Relaxed surfaces of SeMg3S2 (P-3m1)

Miller indices refer to the conventional cell with roughly a = 3.7 Å, c = 9.2 Å. A slab's termination, or an adsorbate's site, needn't be the most stable one. Unless it was free, the lattice is the bulk crystal's, which may come from another functional.

A (01-12) slab (15 Mg, 10 S and 5 Se atoms), relaxed in r2SCAN:
30
Lattice="3.7437 0 0 0 11.2323 0 0 0 24.9997" pbc="T T F"
Se 0 11.209 6.996
S 0 3.8 7.168
S 0 7.464 7.219
Mg 1.872 1.942 7.277
Mg 1.872 9.282 7.349
Mg 1.872 5.634 7.382
Mg 0 3.81 9.777
Mg 0 7.495 9.835
Mg 0 11.158 9.779
Se 1.872 1.851 9.863
S 1.872 5.649 9.882
S 1.872 9.346 9.879
Mg 1.872 1.79 12.538
Se 0 3.743 12.5
Mg 1.872 5.697 12.462
S 0 7.526 12.482
Mg 1.872 9.359 12.5
S 0 11.192 12.517
S 1.872 1.837 15.118
Se 1.872 5.636 15.137
S 1.872 9.372 15.121
Mg 0 3.676 15.222
Mg 0 7.561 15.221
Mg 0 11.223 15.165
Mg 1.872 1.852 17.618
Mg 1.872 5.545 17.723
Mg 1.872 9.437 17.651
S 0 0.022 17.781
S 0 3.687 17.831
Se 0 7.51 18.003

A (01-13) slab (30 Mg, 20 S and 10 Se atoms), relaxed in r2SCAN:
60
Lattice="7.4874 0 0 -1.8718 13.3686 0 0 0 25.4413" pbc="T T F"
Se 5.617 12.857 6.748
Mg -0.223 11.194 7.712
Mg 3.968 11.196 7.718
S 1.873 9.778 7.845
S 5.616 9.374 8.001
Mg 0.018 7.789 8.503
Mg 3.724 7.792 8.497
S 5.617 5.98 8.613
S 1.872 6.078 8.587
Mg -0.022 4.24 9.093
Mg 3.763 4.253 9.09
Mg 0.006 0.433 9.152
Se 5.592 2.3 9.218
Se 1.89 2.351 9.197
Mg 3.739 0.547 9.948
S 0.006 12.091 10.075
S 3.742 12.072 10.085
Mg 5.615 10.168 10.516
Mg 1.871 10.269 10.47
S 0.017 8.423 10.91
S 3.728 8.418 10.911
Mg 5.604 6.587 11.147
Mg 1.883 6.594 11.156
Se 0.003 4.718 11.631
Se 3.74 4.683 11.647
Mg 1.814 2.761 11.907
Mg 5.672 2.754 11.907
S 0.002 1.002 12.444
S 3.74 1.018 12.409
Mg 0 12.581 12.721
Mg 3.744 12.581 12.721
S 1.87 10.792 12.998
S 5.619 10.776 13.032
Mg 0.057 9.033 13.534
Mg 3.687 9.04 13.534
Se 1.869 7.076 13.81
Se 5.62 7.111 13.794
Mg -0.011 5.2 14.285
Mg 3.756 5.207 14.295
S 1.855 3.371 14.532
S 5.632 3.376 14.53
Mg 3.744 1.626 14.925
Mg 0.001 1.525 14.972
S -0.006 13.072 15.366
S 3.746 13.09 15.356
Mg 5.62 11.247 15.493
Se -0.019 9.443 16.245
Se 3.767 9.494 16.224
Mg 1.894 7.554 16.349
Mg 1.866 11.361 16.289
Mg 5.596 7.541 16.352
S 3.742 5.814 16.829
Mg 1.854 4.005 16.938
Mg 5.636 4.002 16.944
S 0 5.716 16.854
S 3.743 2.42 17.44
S -0.001 2.017 17.596
Mg 2.095 0.6 17.729
Mg 5.391 0.598 17.723
Se 1.871 12.306 18.693

A (01-11) slab (30 Mg, 20 S and 10 Se atoms), relaxed in r2SCAN:
60
Lattice="7.4874 0 0 -1.8718 9.7278 0 0 0 29.6038" pbc="T T F"
Se 0.008 0.536 6.692
Mg 1.642 2.173 7.764
Mg 5.85 2.167 7.758
S 3.747 3.608 8.044
S -0.005 3.958 8.25
Mg 1.886 5.513 8.879
Mg 5.598 5.504 8.916
Mg 5.63 9.058 8.998
S 3.741 7.191 9.171
S 0.005 7.264 9.214
Mg 1.863 8.843 9.899
Se 5.606 1.021 10.094
Se 1.874 1.059 10.115
Mg 3.738 2.945 10.602
Mg 0.014 3.018 10.71
S 1.897 4.739 11.256
S 5.594 4.705 11.268
Mg 3.786 6.542 11.749
Mg -0.044 6.554 11.733
S 1.875 8.26 12.319
S 5.613 8.263 12.326
Mg 1.837 0.274 12.79
Mg 5.65 0.273 12.779
Se -0.001 2.177 13.241
Se 3.744 2.15 13.219
Mg 5.599 4.044 13.805
Mg 1.889 4.054 13.765
S 0.002 5.782 14.265
S 3.743 5.787 14.282
Mg 1.868 7.552 14.845
Mg 5.619 7.578 14.758
S -0.002 9.348 15.339
S 3.744 9.344 15.321
Mg -0.017 1.349 15.839
Mg 3.76 1.359 15.799
Se 1.873 3.226 16.362
Se 5.615 3.252 16.384
Mg 0.035 5.129 16.813
Mg 3.71 5.13 16.825
S 1.874 6.868 17.277
S 5.612 6.87 17.285
Mg 0.044 8.577 17.871
Mg 3.702 8.588 17.855
S -0.025 0.664 18.348
S 3.765 0.698 18.336
Mg 1.858 2.385 18.894
Mg 5.621 2.458 19.001
Se -0.002 4.344 19.489
Se 3.753 4.382 19.51
Mg 5.624 6.287 19.705
S -0.005 7.867 20.389
S 3.747 7.939 20.433
Mg 1.857 6.073 20.606
Mg 1.89 9.626 20.688
Mg 5.601 9.617 20.725
S 1.877 1.445 21.354
S 5.612 1.795 21.559
Mg 0.23 3.229 21.84
Mg 3.51 3.236 21.846
Se 1.864 4.867 22.911
